Relaxed structures from a DFT study of interstitial H at the perfect basal screw dislocation in AlN (P63mc)

They can include metastable forms and reference structures, such as a clean host or a free molecule. Learned potentials proposed many of the starting structures, and made any amorphous part.

The defect in the dipole's cell (Al288HN288, charge -1), relaxed in r2SCAN:
577
Lattice="16.2484 -14.9327 1.5532 16.1962 14.9327 -1.5536 0 0 12.4276" pbc="T T T"
N 22.703 7.187 -0.634
Al 10.129 7.761 -0.619
Al 22.691 5.294 -0.515
Al 20.923 7.772 -0.451
Al 11.921 10.253 -0.481
Al 11.941 5.276 -0.389
N 11.924 7.171 -0.45
N 17.32 7.178 -0.353
Al 15.527 7.766 -0.36
N 15.528 9.66 -0.375
N 20.927 9.669 -0.442
Al 17.322 10.253 -0.358
N 15.533 4.684 -0.271
N 20.895 4.7 -0.342
Al 17.325 5.282 -0.271
N 17.319 12.149 -0.298
Al 15.525 12.74 -0.29
N 11.927 2.18 -0.156
Al 20.902 2.802 -0.173
N 17.316 2.195 -0.087
Al 15.529 2.786 -0.114
N 15.56 -0.302 0.133
Al 17.348 0.297 0.114
N 20.965 -0.291 0.204
Al 11.958 0.276 0.17
N 3.776 2.193 0.172
H 25.34 2.196 0.158
Al 29.018 2.795 0.151
N 17.357 -2.785 0.296
Al 15.562 -2.2 0.274
Al 22.756 0.343 0.277
N 11.961 -2.815 0.367
Al 20.966 -2.186 0.383
N 10.199 -0.324 0.362
Al 10.175 -2.213 0.517
Al 7.444 2.776 0.509
N 10.162 -5.309 0.646
Al 22.764 -4.669 0.608
N 22.757 -2.77 0.577
N 7.442 4.673 0.57
Al 25.395 4.924 0.675
N 26.379 -5.276 0.892
Al 9.226 5.264 0.942
N 9.214 7.163 0.919
Al 23.656 7.691 0.912
Al 6.538 -4.7 0.958
N 6.522 -2.791 0.972
Al 26.371 -2.147 0.971
N 25.189 2.853 0.954
N 26.361 -0.242 1.054
N 23.484 4.826 1.089
N 20.015 7.19 1.124
Al 12.832 7.765 1.108
N 12.833 9.658 1.078
Al 20.018 10.254 1.125
N 28.159 -2.784 1.152
Al 4.733 -2.211 1.174
N 9.179 2.175 1.236
N 12.846 4.679 1.193
Al 20.017 5.293 1.221
N 14.626 7.174 1.194
Al 18.222 7.769 1.192
N 18.222 9.665 1.188
Al 14.625 10.252 1.175
N 14.624 12.147 1.245
Al 6.484 0.31 1.302
Al 28.132 0.318 1.331
Al 23.434 2.94 1.296
N 18.221 4.696 1.293
Al 14.636 5.277 1.265
Al 18.223 12.738 1.263
N 4.721 -0.31 1.365
N 31.775 -0.296 1.398
Al 1.115 0.298 1.44
N 20 2.21 1.437
Al 12.839 2.784 1.383
Al 18.217 2.797 1.444
N 14.626 2.188 1.456
N 14.631 -12.737 1.65
Al 18.244 -12.14 1.683
N 12.874 -0.316 1.738
N 18.255 -0.294 1.691
Al 14.653 0.286 1.667
Al 20.044 0.315 1.709
N 28.119 2.216 1.726
N 18.264 -10.241 1.83
Al 14.658 -9.658 1.842
N 14.663 -2.794 1.843
Al 18.262 -2.192 1.84
Al 4.686 2.797 1.767
N 12.867 -10.247 1.92
Al 20.054 -9.646 1.918
N 14.664 -7.76 1.912
Al 18.261 -7.164 1.926
N 18.266 -5.269 1.92
Al 14.661 -4.69 1.919
N 20.054 -2.783 1.935
Al 12.866 -2.215 1.892
Al 9.223 0.258 1.906
N 6.439 2.165 1.929
N 20.056 -7.753 2.008
Al 12.863 -7.179 1.983
N 12.873 -5.284 2.002
Al 20.061 -4.678 1.989
N 23.693 -0.259 1.971
N 9.237 -2.802 2.113
Al 23.672 -2.16 2.144
Al 6.509 5.261 2.111
N 9.234 -7.869 2.192
Al 23.67 -7.173 2.221
N 23.676 -5.272 2.184
Al 9.245 -4.715 2.213
Al 26.414 2.93 2.221
N 26.426 4.804 2.286
Al 25.467 -4.669 2.423
N 7.454 -5.301 2.483
N 25.454 -2.769 2.484
Al 7.456 -2.208 2.511
N 10.158 4.672 2.543
N 22.699 7.23 2.532
Al 10.129 7.76 2.485
Al 11.93 10.244 2.624
N 3.816 -2.783 2.727
Al 29.077 -2.186 2.73
N 7.502 -0.307 2.712
Al 25.427 0.335 2.656
Al 11.942 5.277 2.716
Al 22.674 5.35 2.659
N 11.925 7.173 2.655
Al 15.527 7.766 2.746
Al 20.913 7.788 2.665
N 15.528 9.661 2.73
N 20.921 9.681 2.666
Al 17.323 10.253 2.748
Al 10.154 2.786 2.776
N 15.534 4.684 2.836
N 20.892 4.721 2.801
Al 17.326 5.284 2.839
N 17.321 7.18 2.756
N 17.322 12.149 2.808
Al 15.528 12.738 2.815
N 29.086 -0.292 2.861
N 11.928 2.178 2.95
N 22.616 2.214 2.91
N 2.025 -0.297 2.967
Al 3.809 0.3 2.965
Al 30.868 0.294 2.967
N 17.318 2.198 3.022
Al 15.529 2.786 2.993
Al 20.869 2.824 2.981
N 17.343 -12.737 3.209
Al 15.553 -12.141 3.212
N 15.56 -0.3 3.238
Al 17.347 0.298 3.22
N 20.935 -0.297 3.316
Al 11.958 0.275 3.274
N 3.779 2.192 3.277
Al 29.095 2.808 3.267
N 15.572 -10.243 3.377
Al 17.361 -9.65 3.389
N 17.358 -2.784 3.4
Al 15.563 -2.198 3.379
Al 22.697 0.345 3.402
N 20.962 -10.237 3.47
Al 11.985 -9.614 3.518
N 17.361 -7.754 3.47
Al 15.564 -7.166 3.465
N 15.568 -5.271 3.472
Al 17.361 -4.68 3.465
N 11.964 -2.816 3.473
Al 20.956 -2.192 3.491
N 10.2 -0.325 3.466
N 11.978 -7.73 3.555
Al 20.965 -7.168 3.578
N 20.969 -5.271 3.559
Al 11.955 -4.717 3.567
Al 10.177 -2.215 3.619
N 25.404 2.166 3.637
Al 7.445 2.775 3.615
N 22.756 -7.772 3.748
Al 10.142 -7.235 3.711
N 10.162 -5.305 3.747
Al 22.762 -4.671 3.712
N 22.748 -2.772 3.682
N 7.442 4.672 3.676
Al 25.433 5.331 3.803
N 26.381 -5.275 3.994
Al 9.226 5.262 4.047
N 9.215 7.161 4.024
Al 23.632 7.792 4.042
Al 6.535 -4.695 4.054
N 6.522 -2.787 4.074
Al 26.393 -2.193 4.079
N 26.425 -0.321 4.174
N 23.653 4.714 4.17
N 20.009 7.197 4.24
Al 12.833 7.761 4.215
N 12.837 9.652 4.186
Al 20.02 10.255 4.236
N 28.182 -2.801 4.256
Al 4.732 -2.21 4.28
N 9.18 2.174 4.342
Al 23.679 2.802 4.315
N 12.846 4.678 4.299
Al 20.006 5.303 4.348
N 14.627 7.172 4.3
Al 18.218 7.773 4.303
N 18.222 9.668 4.297
Al 14.629 10.248 4.283
Al 6.484 0.309 4.408
Al 28.174 0.296 4.433
N 18.217 4.696 4.408
Al 14.636 5.276 4.372
N 14.633 12.141 4.353
Al 18.225 12.737 4.37
N 4.721 -0.31 4.472
N 31.783 -0.299 4.502
Al 1.122 0.297 4.545
Al 12.838 2.783 4.489
N 14.625 2.188 4.562
N 19.985 2.202 4.562
Al 18.209 2.797 4.562
N 14.67 -12.74 4.754
Al 18.247 -12.139 4.785
N 12.874 -0.313 4.844
N 18.244 -0.298 4.801
Al 14.653 0.287 4.774
Al 20.027 0.31 4.826
N 28.172 2.206 4.797
N 18.265 -10.24 4.934
N 14.666 -2.79 4.949
Al 18.256 -2.195 4.948
Al 4.688 2.797 4.872
N 12.908 -10.233 5.03
Al 14.685 -9.643 4.954
Al 20.055 -9.647 5.023
N 14.672 -7.748 5.023
Al 18.261 -7.164 5.031
N 18.263 -5.269 5.026
Al 14.666 -4.684 5.027
N 20.047 -2.787 5.042
Al 12.868 -2.212 4.996
Al 9.224 0.256 5.012
N 6.44 2.165 5.036
N 20.055 -7.754 5.114
Al 12.873 -7.157 5.1
N 12.875 -5.268 5.118
Al 20.058 -4.682 5.096
N 23.708 -0.278 5.051
Al 26.404 2.839 5.064
N 9.241 -2.791 5.218
Al 23.678 -2.176 5.243
Al 6.509 5.259 5.218
N 9.221 -7.718 5.33
Al 23.67 -7.178 5.325
N 23.675 -5.279 5.287
Al 9.252 -4.699 5.313
N 26.397 4.721 5.284
Al 25.467 -4.683 5.53
N 7.449 -5.244 5.603
N 25.457 -2.789 5.589
Al 7.456 -2.208 5.616
N 22.716 7.18 5.618
Al 10.131 7.752 5.591
Al 25.457 0.333 5.706
N 10.156 4.672 5.651
Al 22.728 5.274 5.734
Al 11.93 10.239 5.729
N 3.819 -2.782 5.837
Al 29.087 -2.198 5.836
N 7.502 -0.306 5.819
Al 11.941 5.273 5.823
N 11.927 7.168 5.762
Al 20.926 7.772 5.773
N 15.53 9.658 5.838
N 20.931 9.672 5.775
Al 10.153 2.785 5.883
N 15.531 4.684 5.945
N 20.926 4.706 5.895
Al 17.322 5.284 5.949
N 17.319 7.18 5.865
Al 15.527 7.764 5.854
Al 17.324 10.252 5.857
N 17.326 12.147 5.916
Al 15.533 12.736 5.923
N 29.106 -0.304 5.966
N 22.68 2.19 5.978
N 2.029 -0.298 6.075
Al 3.811 0.302 6.072
Al 30.881 0.293 6.073
N 11.927 2.18 6.057
N 17.31 2.195 6.132
Al 15.525 2.786 6.102
Al 20.92 2.804 6.07
N 17.357 -12.738 6.316
Al 15.575 -12.139 6.321
N 15.556 -0.301 6.348
Al 17.342 0.297 6.33
N 20.944 -0.303 6.416
Al 11.959 0.276 6.382
N 3.783 2.193 6.384
Al 29.101 2.801 6.353
N 15.586 -10.242 6.487
Al 17.371 -9.647 6.498
N 17.356 -2.785 6.509
Al 15.562 -2.198 6.488
Al 22.716 0.327 6.492
N 25.417 2.197 6.503
N 20.962 -10.237 6.576
Al 11.983 -9.633 6.605
N 17.365 -7.752 6.578
Al 15.57 -7.162 6.575
N 15.57 -5.268 6.582
Al 17.362 -4.68 6.573
N 11.967 -2.8 6.582
Al 20.958 -2.199 6.595
N 10.2 -0.32 6.575
N 11.964 -7.739 6.661
Al 20.964 -7.172 6.684
N 20.966 -5.276 6.665
Al 11.966 -4.691 6.679
Al 10.177 -2.209 6.728
Al 7.444 2.777 6.724
Al 10.163 -7.155 6.847
Al 22.76 -4.681 6.815
N 22.746 -2.785 6.78
N 7.442 4.674 6.785
N 22.756 -7.775 6.854
N 10.171 -5.26 6.863
Al 25.447 5.295 6.866
N 26.384 -5.287 7.099
N 9.215 7.162 7.133
Al 23.639 7.767 7.135
Al 6.531 -4.668 7.173
N 6.519 -2.77 7.189
Al 26.39 -2.197 7.174
N 26.424 -0.316 7.247
Al 9.226 5.262 7.156
N 23.677 4.681 7.271
N 20.014 7.186 7.341
Al 12.833 7.758 7.322
N 12.838 9.649 7.292
Al 20.023 10.251 7.343
N 28.181 -2.804 7.36
Al 4.728 -2.202 7.391
Al 23.735 2.759 7.423
N 12.844 4.679 7.407
Al 20.022 5.29 7.442
N 14.626 7.171 7.408
Al 18.223 7.769 7.409
N 18.225 9.665 7.405
Al 14.63 10.245 7.39
Al 6.483 0.312 7.516
Al 28.183 0.28 7.53
N 9.178 2.177 7.45
N 18.226 4.693 7.509
Al 14.634 5.275 7.48
N 14.637 12.137 7.459
Al 18.223 12.736 7.48
N 4.718 -0.305 7.582
N 31.791 -0.301 7.609
N 19.995 2.197 7.648
Al 12.836 2.783 7.598
Al 1.127 0.297 7.653
N 14.623 2.189 7.671
Al 18.218 2.793 7.66
N 14.682 -12.74 7.854
Al 18.254 -12.139 7.894
N 18.248 -0.3 7.906
Al 14.652 0.288 7.884
Al 20.034 0.305 7.926
N 28.189 2.183 7.869
N 18.269 -10.24 8.044
N 12.874 -0.31 7.955
Al 4.685 2.798 7.983
Al 26.428 2.83 7.987
N 12.901 -10.238 8.121
Al 14.684 -9.647 8.056
Al 20.057 -9.647 8.132
N 14.672 -7.751 8.128
Al 18.263 -7.164 8.141
N 18.263 -5.27 8.135
Al 14.667 -4.685 8.136
N 14.665 -2.79 8.058
N 20.048 -2.792 8.147
Al 12.869 -2.207 8.109
Al 18.258 -2.197 8.055
N 23.702 -0.303 8.139
Al 9.224 0.26 8.121
N 6.439 2.167 8.144
N 20.057 -7.754 8.222
Al 12.874 -7.164 8.207
N 12.876 -5.273 8.225
Al 20.059 -4.685 8.203
N 9.236 -2.785 8.33
Al 23.675 -2.198 8.339
N 26.414 4.7 8.332
Al 6.509 5.261 8.328
N 9.237 -7.742 8.416
Al 23.668 -7.183 8.432
N 23.672 -5.285 8.392
Al 9.248 -4.687 8.431
Al 25.465 -4.697 8.63
N 7.45 -5.261 8.701
N 25.453 -2.809 8.678
Al 7.455 -2.197 8.729
N 22.721 7.164 8.709
Al 10.129 7.758 8.702
Al 25.452 0.286 8.769
N 10.156 4.674 8.759
Al 22.734 5.256 8.824
Al 11.935 10.233 8.838
N 3.818 -2.785 8.945
Al 29.092 -2.207 8.94
N 7.501 -0.3 8.929
Al 11.941 5.276 8.932
N 11.926 7.173 8.871
Al 20.931 7.763 8.875
N 15.528 9.658 8.947
N 20.934 9.664 8.88
Al 10.152 2.787 8.992
N 15.532 4.683 9.05
N 20.927 4.699 8.994
Al 17.323 5.282 9.049
N 17.318 7.178 8.968
Al 15.526 7.764 8.961
Al 17.322 10.252 8.964
N 17.319 12.148 9.025
Al 15.525 12.737 9.034
N 29.12 -0.317 9.062
N 22.644 2.155 9.067
N 2.024 -0.298 9.187
Al 3.807 0.303 9.183
Al 30.886 0.292 9.176
N 11.926 2.181 9.166
N 17.314 2.193 9.233
Al 15.528 2.785 9.207
Al 20.907 2.797 9.165
N 25.356 2.188 9.34
N 17.361 -12.738 9.422
Al 15.579 -12.14 9.426
Al 17.347 0.295 9.436
Al 29.102 2.79 9.438
N 15.559 -0.302 9.455
N 20.938 -0.316 9.518
Al 11.958 0.278 9.492
N 3.777 2.194 9.495
N 15.582 -10.243 9.592
Al 17.368 -9.648 9.606
N 17.357 -2.786 9.617
Al 15.563 -2.2 9.597
Al 22.71 0.301 9.582
N 20.961 -10.236 9.686
Al 11.99 -9.641 9.706
N 17.364 -7.753 9.686
Al 15.567 -7.166 9.685
N 15.569 -5.272 9.69
Al 17.362 -4.682 9.682
N 11.964 -2.809 9.69
Al 20.957 -2.206 9.7
N 10.2 -0.321 9.684
N 11.967 -7.748 9.765
Al 20.964 -7.171 9.794
N 20.966 -5.274 9.774
Al 11.963 -4.704 9.788
Al 10.177 -2.209 9.839
Al 7.443 2.777 9.831
Al 22.761 -4.683 9.923
N 22.749 -2.789 9.885
N 7.442 4.674 9.892
N 22.757 -7.772 9.965
Al 10.161 -7.184 9.957
N 10.166 -5.281 9.969
Al 25.455 5.23 9.962
N 26.382 -5.277 10.211
N 9.215 7.164 10.241
Al 23.645 7.75 10.232
Al 6.534 -4.678 10.277
N 6.52 -2.777 10.294
Al 26.399 -2.24 10.255
N 26.454 -0.384 10.263
Al 9.225 5.265 10.263
N 23.663 4.659 10.372
N 20.009 7.185 10.44
Al 12.832 7.762 10.433
N 12.833 9.653 10.408
Al 20.022 10.25 10.447
N 28.193 -2.815 10.467
Al 4.73 -2.205 10.497
Al 23.702 2.741 10.473
N 12.845 4.68 10.514
Al 20.009 5.29 10.536
N 14.626 7.172 10.515
Al 18.22 7.769 10.512
N 18.223 9.665 10.51
Al 14.625 10.248 10.499
Al 6.483 0.311 10.624
Al 28.191 0.26 10.618
N 9.178 2.176 10.558
N 18.217 4.69 10.61
Al 14.635 5.276 10.586
N 14.624 12.143 10.57
Al 18.223 12.736 10.586
N 4.719 -0.307 10.689
N 31.774 -0.299 10.727
N 19.992 2.189 10.749
Al 12.838 2.784 10.705
Al 1.115 0.297 10.765
N 14.625 2.188 10.777
Al 18.216 2.791 10.764
N 28.219 2.151 10.944
N 14.686 -12.744 10.952
Al 18.245 -12.14 11.007
N 18.252 -0.3 11.014
Al 14.653 0.287 10.99
Al 20.043 0.3 11.033
Al 26.396 2.607 10.956
N 12.874 -0.313 11.061
Al 4.685 2.798 11.09
N 12.897 -10.252 11.221
N 18.264 -10.241 11.153
Al 14.676 -9.654 11.164
Al 20.054 -9.647 11.24
N 14.668 -7.758 11.236
Al 18.262 -7.164 11.249
N 18.265 -5.269 11.243
Al 14.662 -4.692 11.244
N 14.662 -2.795 11.165
Al 12.867 -2.212 11.216
Al 18.26 -2.196 11.163
N 23.693 -0.306 11.235
Al 9.223 0.26 11.229
N 20.056 -7.753 11.331
Al 12.863 -7.185 11.322
N 12.871 -5.288 11.334
Al 20.061 -4.681 11.313
N 20.053 -2.785 11.26
N 6.438 2.166 11.251
N 9.238 -2.795 11.437
Al 23.673 -2.19 11.448
N 26.395 4.53 11.401
Al 6.509 5.262 11.434
N 9.239 -7.793 11.516
Al 23.671 -7.174 11.542
N 23.677 -5.272 11.504
Al 9.251 -4.702 11.54
Al 25.47 -4.675 11.748
N 7.455 -5.275 11.801
N 25.464 -2.773 11.798
Al 7.455 -2.206 11.837
Al 25.501 0.27 11.752
N 10.157 4.673 11.865
N 3.817 -2.786 12.049
N 7.501 -0.306 12.035
Al 29.076 -2.2 12.056
Al 10.153 2.787 12.098
N 29.072 -0.306 12.196
N 22.676 2.198 12.189
N 2.024 -0.299 12.292
Al 3.807 0.301 12.289
Al 30.852 0.296 12.294
N 17.343 -12.738 12.535
Al 15.549 -12.147 12.544
N 15.571 -10.249 12.703
Al 17.359 -9.652 12.714
N 20.962 -10.236 12.793
Al 11.946 -9.698 12.809
N 17.362 -7.756 12.792
Al 15.565 -7.17 12.79
N 15.569 -5.275 12.796
Al 17.361 -4.681 12.788
N 11.949 -7.789 12.873
Al 20.965 -7.168 12.901
N 20.971 -5.27 12.881
Al 11.953 -4.713 12.892
N 22.757 -7.77 13.071
Al 10.138 -7.233 13.079
